Relaxed structures from a DFT study of SiH4 adsorbed on bare Pd(111)

They can include metastable forms and reference structures, such as a clean host or a free molecule. Learned potentials proposed many of the starting structures, and made any amorphous part.

A slab (H4Pd64Si), relaxed in r2SCAN+rVV10 with the first 32 atoms held:
69
Lattice="11.0037 0 0 -5.5019 9.5295 0 0 0 24" pbc="T T F"
Pd 0 1.589 5
Pd 2.751 1.589 5
Pd 5.503 1.589 5
Pd 8.254 1.589 5
Pd -1.375 3.971 5
Pd 1.375 3.971 5
Pd 4.127 3.971 5
Pd 6.878 3.971 5
Pd -2.751 6.354 5
Pd 0 6.354 5
Pd 2.751 6.354 5
Pd 5.503 6.354 5
Pd -4.127 8.736 5
Pd -1.375 8.736 5
Pd 1.375 8.736 5
Pd 4.127 8.736 5
Pd 1.375 0.794 7.246
Pd 4.127 0.794 7.246
Pd 6.878 0.794 7.246
Pd 9.629 0.794 7.246
Pd 0 3.177 7.246
Pd 2.751 3.177 7.246
Pd 5.503 3.177 7.246
Pd 8.254 3.177 7.246
Pd -1.375 5.559 7.246
Pd 1.375 5.559 7.246
Pd 4.127 5.559 7.246
Pd 6.878 5.559 7.246
Pd -2.751 7.942 7.246
Pd 0 7.942 7.246
Pd 2.751 7.942 7.246
Pd 5.503 7.942 7.246
Pd 0.006 0 9.469
Pd 2.765 0.002 9.473
Pd -1.37 2.392 9.479
Pd 1.387 2.389 9.471
Pd 4.137 2.389 9.474
Pd 6.884 2.385 9.476
Pd -2.739 4.77 9.492
Pd 0.011 4.766 9.492
Pd 2.759 4.78 9.507
Pd 5.51 4.766 9.476
Pd -4.115 7.144 9.482
Pd 4.131 7.143 9.495
Pd -1.369 7.152 9.495
Pd 1.385 7.15 9.515
Pd 0.018 9.527 9.506
Pd 2.753 9.528 9.493
Pd 0.027 1.591 11.721
Pd 2.766 1.591 11.735
Pd 5.496 1.62 11.74
Pd 8.285 1.619 11.729
Pd 1.397 3.933 11.746
Pd 4.158 3.948 11.746
Pd 6.877 3.97 11.735
Pd 5.545 6.355 11.741
Pd -4.104 8.745 11.733
Pd 4.192 8.767 11.734
Pd -1.367 3.936 11.774
Pd -0.028 6.334 11.778
Pd 2.842 6.313 11.817
Pd -2.775 6.378 11.782
Pd -1.393 8.766 11.753
Pd 1.391 8.83 11.813
H -1.449 5.505 12.604
H 3.003 6.455 13.45
Si 1.355 7.137 13.381
H 1.591 8.918 13.439
H 1.098 7.006 14.835

A slab (H4Pd64Si), relaxed in r2SCAN+rVV10 with the first 32 atoms held:
69
Lattice="11.0037 0 0 -5.5019 9.5295 0 0 0 24" pbc="T T F"
Pd 0 1.589 5
Pd 2.751 1.589 5
Pd 5.503 1.589 5
Pd 8.254 1.589 5
Pd -1.375 3.971 5
Pd 1.375 3.971 5
Pd 4.127 3.971 5
Pd 6.878 3.971 5
Pd -2.751 6.354 5
Pd 0 6.354 5
Pd 2.751 6.354 5
Pd 5.503 6.354 5
Pd -4.127 8.736 5
Pd -1.375 8.736 5
Pd 1.375 8.736 5
Pd 4.127 8.736 5
Pd 1.375 0.794 7.246
Pd 4.127 0.794 7.246
Pd 6.878 0.794 7.246
Pd 9.629 0.794 7.246
Pd 0 3.177 7.246
Pd 2.751 3.177 7.246
Pd 5.503 3.177 7.246
Pd 8.254 3.177 7.246
Pd -1.375 5.559 7.246
Pd 1.375 5.559 7.246
Pd 4.127 5.559 7.246
Pd 6.878 5.559 7.246
Pd -2.751 7.942 7.246
Pd 0 7.942 7.246
Pd 2.751 7.942 7.246
Pd 5.503 7.942 7.246
Pd 2.752 0 9.477
Pd 5.507 0.014 9.51
Pd 11.001 0 9.478
Pd 1.373 2.381 9.472
Pd 4.13 2.378 9.495
Pd 6.876 2.384 9.514
Pd 9.622 2.378 9.494
Pd -0.009 4.766 9.473
Pd 2.752 4.765 9.469
Pd 5.506 4.766 9.493
Pd 8.242 4.756 9.503
Pd -4.125 7.147 9.477
Pd -1.378 7.151 9.469
Pd 1.372 7.157 9.479
Pd 4.129 7.151 9.478
Pd 2.752 9.527 9.501
Pd 0.021 1.595 11.742
Pd 2.714 1.594 11.736
Pd -1.344 3.977 11.744
Pd 1.369 3.977 11.73
Pd 4.079 3.999 11.738
Pd 2.745 6.345 11.725
Pd -2.728 6.39 11.732
Pd 0.003 6.352 11.728
Pd 5.482 6.383 11.736
Pd -4.129 8.745 11.731
Pd -1.392 8.707 11.733
Pd 5.413 1.553 11.817
Pd 8.307 1.575 11.818
Pd 6.882 4.077 11.807
Pd 1.366 8.701 11.798
Pd 4.168 8.717 11.784
H 2.784 9.421 12.602
H 5.258 1.695 13.45
Si 6.888 2.409 13.381
H 6.64 4.181 13.43
H 7.14 2.262 14.835

A slab (H4Pd64Si), relaxed in r2SCAN+rVV10 with the first 32 atoms held:
69
Lattice="11.0037 0 0 -5.5019 9.5295 0 0 0 24" pbc="T T F"
Pd 0 1.59 5
Pd 2.75 1.59 5
Pd 5.5 1.59 5
Pd 8.25 1.59 5
Pd -1.38 3.97 5
Pd 1.38 3.97 5
Pd 4.13 3.97 5
Pd 6.88 3.97 5
Pd -2.75 6.35 5
Pd 0 6.35 5
Pd 2.75 6.35 5
Pd 5.5 6.35 5
Pd -4.13 8.74 5
Pd -1.38 8.74 5
Pd 1.38 8.74 5
Pd 4.13 8.74 5
Pd 1.38 0.79 7.25
Pd 4.13 0.79 7.25
Pd 6.88 0.79 7.25
Pd 9.63 0.79 7.25
Pd 0 3.18 7.25
Pd 2.75 3.18 7.25
Pd 5.5 3.18 7.25
Pd 8.25 3.18 7.25
Pd -1.38 5.56 7.25
Pd 1.38 5.56 7.25
Pd 4.13 5.56 7.25
Pd 6.88 5.56 7.25
Pd -2.75 7.94 7.25
Pd 0 7.94 7.25
Pd 2.75 7.94 7.25
Pd 5.5 7.94 7.25
Pd -1.375 2.391 9.504
Pd 1.375 2.384 9.49
Pd 4.124 2.377 9.472
Pd 6.877 2.377 9.477
Pd -2.746 4.761 9.508
Pd -0.009 4.754 9.518
Pd 2.745 4.759 9.492
Pd 5.504 4.758 9.482
Pd -4.116 7.138 9.505
Pd -1.379 7.133 9.522
Pd 1.369 7.134 9.497
Pd 4.123 7.138 9.481
Pd -5.499 9.525 9.472
Pd -2.747 9.523 9.488
Pd -0.002 9.518 9.479
Pd 2.75 9.524 9.472
Pd 0.016 1.543 11.739
Pd 8.238 1.534 11.733
Pd 2.755 1.577 11.739
Pd 5.494 1.573 11.726
Pd 4.132 3.942 11.738
Pd 6.838 3.935 11.733
Pd 5.469 6.346 11.741
Pd 1.383 8.744 11.735
Pd 4.127 8.723 11.735
Pd -4.149 8.757 11.747
Pd -1.391 3.852 11.828
Pd 1.402 3.928 11.786
Pd -2.848 6.401 11.819
Pd 0.037 6.391 11.814
Pd 2.791 6.357 11.77
Pd -1.369 8.755 11.755
H 1.451 5.537 12.595
Si -1.383 5.568 13.387
H -1.58 3.813 13.467
H -3.026 6.233 13.452
H -1.101 5.725 14.835

A slab (H4Pd64Si), relaxed in r2SCAN+rVV10 with the first 32 atoms held:
69
Lattice="11.0037 0 0 -5.5019 9.5295 0 0 0 24" pbc="T T F"
Pd 0 1.589 5
Pd 2.751 1.589 5
Pd 5.503 1.589 5
Pd 8.254 1.589 5
Pd -1.375 3.971 5
Pd 1.375 3.971 5
Pd 4.127 3.971 5
Pd 6.878 3.971 5
Pd -2.751 6.354 5
Pd 0 6.354 5
Pd 2.751 6.354 5
Pd 5.503 6.354 5
Pd -4.127 8.736 5
Pd -1.375 8.736 5
Pd 1.375 8.736 5
Pd 4.127 8.736 5
Pd 1.375 0.794 7.246
Pd 4.127 0.794 7.246
Pd 6.878 0.794 7.246
Pd 9.629 0.794 7.246
Pd 0 3.177 7.246
Pd 2.751 3.177 7.246
Pd 5.503 3.177 7.246
Pd 8.254 3.177 7.246
Pd -1.375 5.559 7.246
Pd 1.375 5.559 7.246
Pd 4.127 5.559 7.246
Pd 6.878 5.559 7.246
Pd -2.751 7.942 7.246
Pd 0 7.942 7.246
Pd 2.751 7.942 7.246
Pd 5.503 7.942 7.246
Pd 0.005 0.005 9.476
Pd -1.372 2.379 9.498
Pd 1.376 2.389 9.491
Pd 4.128 2.382 9.474
Pd 6.882 2.384 9.485
Pd -2.745 4.761 9.497
Pd -0.002 4.77 9.518
Pd 2.748 4.763 9.488
Pd 5.51 4.761 9.482
Pd -1.366 7.143 9.511
Pd 1.366 7.141 9.512
Pd 4.12 7.14 9.475
Pd -4.129 7.151 9.481
Pd -2.741 9.526 9.489
Pd -0.002 9.528 9.49
Pd 2.744 9.528 9.478
Pd 2.755 1.593 11.737
Pd 5.5 1.613 11.732
Pd 4.144 3.964 11.738
Pd 5.492 6.358 11.74
Pd -4.138 8.749 11.746
Pd 4.133 8.723 11.717
Pd 0.035 1.559 11.786
Pd 8.233 1.567 11.773
Pd -1.38 3.9 11.819
Pd 1.41 3.941 11.78
Pd 6.857 3.974 11.765
Pd -2.842 6.402 11.762
Pd 2.795 6.363 11.768
Pd -1.404 8.774 11.787
Pd 1.405 8.767 11.759
Pd 0.006 6.367 11.91
H 9.625 2.243 12.635
H 1.497 5.509 12.611
H 0.023 8.09 12.606
Si -1.557 5.52 13.345
H -1.567 5.539 14.837

A slab (H4Pd64Si), relaxed in rev-vdW-DF2 with the first 32 atoms held:
69
Lattice="11.0752 0 0 -5.5376 9.5914 0 0 0 24.156" pbc="T T F"
Pd 0 1.599 5.033
Pd 2.769 1.599 5.033
Pd 5.539 1.599 5.033
Pd 8.308 1.599 5.033
Pd -1.384 3.997 5.033
Pd 1.384 3.997 5.033
Pd 4.154 3.997 5.033
Pd 6.923 3.997 5.033
Pd -2.769 6.395 5.033
Pd 0 6.395 5.033
Pd 2.769 6.395 5.033
Pd 5.539 6.395 5.033
Pd -4.154 8.793 5.033
Pd -1.384 8.793 5.033
Pd 1.384 8.793 5.033
Pd 4.154 8.793 5.033
Pd 1.384 0.799 7.293
Pd 4.154 0.799 7.293
Pd 6.923 0.799 7.293
Pd 9.692 0.799 7.293
Pd 0 3.198 7.293
Pd 2.769 3.198 7.293
Pd 5.539 3.198 7.293
Pd 8.308 3.198 7.293
Pd -1.384 5.595 7.293
Pd 1.384 5.595 7.293
Pd 4.154 5.595 7.293
Pd 6.923 5.595 7.293
Pd -2.769 7.994 7.293
Pd 0 7.994 7.293
Pd 2.769 7.994 7.293
Pd 5.539 7.994 7.293
Pd 0.004 0.005 9.536
Pd 5.536 -0.001 9.55
Pd 8.3 -0.001 9.539
Pd 4.154 2.398 9.535
Pd 6.927 2.4 9.546
Pd 2.766 4.795 9.548
Pd 5.545 4.793 9.543
Pd -4.156 7.198 9.54
Pd 4.146 7.188 9.536
Pd -2.761 9.589 9.548
Pd -1.381 2.395 9.557
Pd 1.384 2.405 9.55
Pd -2.764 4.794 9.555
Pd -0.002 4.802 9.576
Pd -1.376 7.191 9.57
Pd 1.375 7.189 9.571
Pd 2.771 1.604 11.81
Pd 5.535 1.624 11.806
Pd 8.287 1.578 11.844
Pd 1.418 3.969 11.85
Pd 4.169 3.991 11.811
Pd 6.901 4 11.834
Pd -2.858 6.444 11.834
Pd 2.812 6.406 11.84
Pd 5.527 6.401 11.812
Pd -4.165 8.807 11.817
Pd 1.412 8.826 11.832
Pd 4.159 8.781 11.791
Pd 0.033 1.571 11.855
Pd -1.39 3.929 11.886
Pd -1.412 8.833 11.857
Pd 0.006 6.409 11.974
H 9.686 2.278 12.715
H 1.5 5.55 12.692
H 0.022 8.129 12.689
Si -1.562 5.558 13.432
H -1.575 5.573 14.934

A slab (H4Pd64Si), relaxed in vdW-DF2 with the first 32 atoms held:
69
Lattice="11.5682 0 0 -5.7841 10.0183 0 0 0 25.2312" pbc="T T F"
Pd 0 1.671 5.256
Pd 2.892 1.671 5.256
Pd 5.785 1.671 5.256
Pd 8.677 1.671 5.256
Pd -1.446 4.175 5.256
Pd 1.445 4.175 5.256
Pd 4.339 4.175 5.256
Pd 7.231 4.175 5.256
Pd -2.892 6.68 5.256
Pd 0 6.68 5.256
Pd 2.892 6.68 5.256
Pd 5.785 6.68 5.256
Pd -4.339 9.184 5.256
Pd -1.446 9.184 5.256
Pd 1.445 9.184 5.256
Pd 4.339 9.184 5.256
Pd 1.445 0.835 7.618
Pd 4.339 0.835 7.618
Pd 7.231 0.835 7.618
Pd 10.123 0.835 7.618
Pd 0 3.34 7.618
Pd 2.892 3.34 7.618
Pd 5.785 3.34 7.618
Pd 8.677 3.34 7.618
Pd -1.446 5.844 7.618
Pd 1.445 5.844 7.618
Pd 4.339 5.844 7.618
Pd 7.231 5.844 7.618
Pd -2.892 8.349 7.618
Pd 0 8.349 7.618
Pd 2.892 8.349 7.618
Pd 5.785 8.349 7.618
Pd 0.004 0.007 9.961
Pd 8.668 0.001 9.961
Pd -1.445 2.503 9.983
Pd 1.442 2.512 9.973
Pd 4.336 2.505 9.954
Pd 7.235 2.507 9.963
Pd -2.885 5.011 9.981
Pd -0.006 5.017 10.003
Pd 2.884 5.012 9.969
Pd 5.79 5.008 9.959
Pd -4.339 7.519 9.968
Pd -1.44 7.509 9.998
Pd 1.431 7.509 9.999
Pd 4.329 7.509 9.956
Pd -2.885 10.016 9.968
Pd -0.003 10.015 9.972
Pd 2.894 1.676 12.333
Pd 5.785 1.699 12.321
Pd 4.36 4.166 12.328
Pd 7.202 4.177 12.347
Pd 5.772 6.684 12.334
Pd -4.348 9.2 12.345
Pd 4.345 9.166 12.308
Pd 0.045 1.639 12.401
Pd 8.649 1.648 12.382
Pd -1.453 4.093 12.449
Pd 1.487 4.14 12.38
Pd -3.002 6.737 12.395
Pd 2.942 6.692 12.373
Pd -1.482 9.233 12.386
Pd 1.484 9.218 12.365
Pd 0.005 6.695 12.559
H 1.584 5.781 13.139
H 0.013 8.532 13.128
H 10.12 2.314 13.177
Si -1.635 5.802 13.962
H -1.664 5.814 15.456

A slab (H4Pd64Si), relaxed in RPBE with the first 32 atoms held:
69
Lattice="11.2557 0 0 -5.6278 9.7477 0 0 0 24.5496" pbc="T T F"
Pd 0 1.625 5.114
Pd 2.814 1.625 5.114
Pd 5.629 1.625 5.114
Pd 8.443 1.625 5.114
Pd -1.406 4.062 5.114
Pd 1.407 4.062 5.114
Pd 4.221 4.062 5.114
Pd 7.036 4.062 5.114
Pd -2.814 6.5 5.114
Pd 0 6.5 5.114
Pd 2.814 6.5 5.114
Pd 5.629 6.5 5.114
Pd -4.221 8.936 5.114
Pd -1.407 8.936 5.114
Pd 1.407 8.936 5.114
Pd 4.221 8.936 5.114
Pd 1.407 0.812 7.412
Pd 4.221 0.812 7.412
Pd 7.035 0.812 7.412
Pd 9.85 0.812 7.412
Pd 0 3.25 7.412
Pd 2.814 3.25 7.412
Pd 5.629 3.25 7.412
Pd 8.443 3.25 7.412
Pd -1.407 5.686 7.412
Pd 1.406 5.686 7.412
Pd 4.221 5.686 7.412
Pd 7.035 5.686 7.412
Pd -2.814 8.124 7.412
Pd 0 8.124 7.412
Pd 2.814 8.124 7.412
Pd 5.629 8.124 7.412
Pd 0.002 0.006 9.69
Pd 5.624 0.001 9.703
Pd 8.431 0.001 9.693
Pd -1.407 2.436 9.709
Pd 1.404 2.446 9.705
Pd 4.219 2.438 9.687
Pd 7.037 2.441 9.699
Pd -2.811 4.874 9.709
Pd -0.005 4.881 9.73
Pd 2.808 4.875 9.701
Pd 5.633 4.872 9.695
Pd -4.225 7.316 9.695
Pd -1.401 7.309 9.724
Pd 1.395 7.308 9.725
Pd 4.211 7.306 9.688
Pd -2.807 9.746 9.702
Pd 0.026 1.601 12.05
Pd 2.81 1.632 11.996
Pd 8.422 1.606 12.038
Pd 5.623 1.654 11.991
Pd 1.437 4.042 12.046
Pd 4.235 4.057 11.996
Pd 7.01 4.069 12.025
Pd 2.85 6.509 12.034
Pd 5.614 6.508 11.997
Pd -2.909 6.55 12.036
Pd 4.221 8.922 11.976
Pd -4.235 8.953 12.004
Pd 1.427 8.971 12.026
Pd -1.418 3.992 12.093
Pd -1.433 8.975 12.053
Pd 0.005 6.517 12.193
H 9.841 2.306 12.874
H 1.525 5.64 12.854
H 0.016 8.271 12.851
Si -1.59 5.65 13.623
H -1.61 5.663 15.13
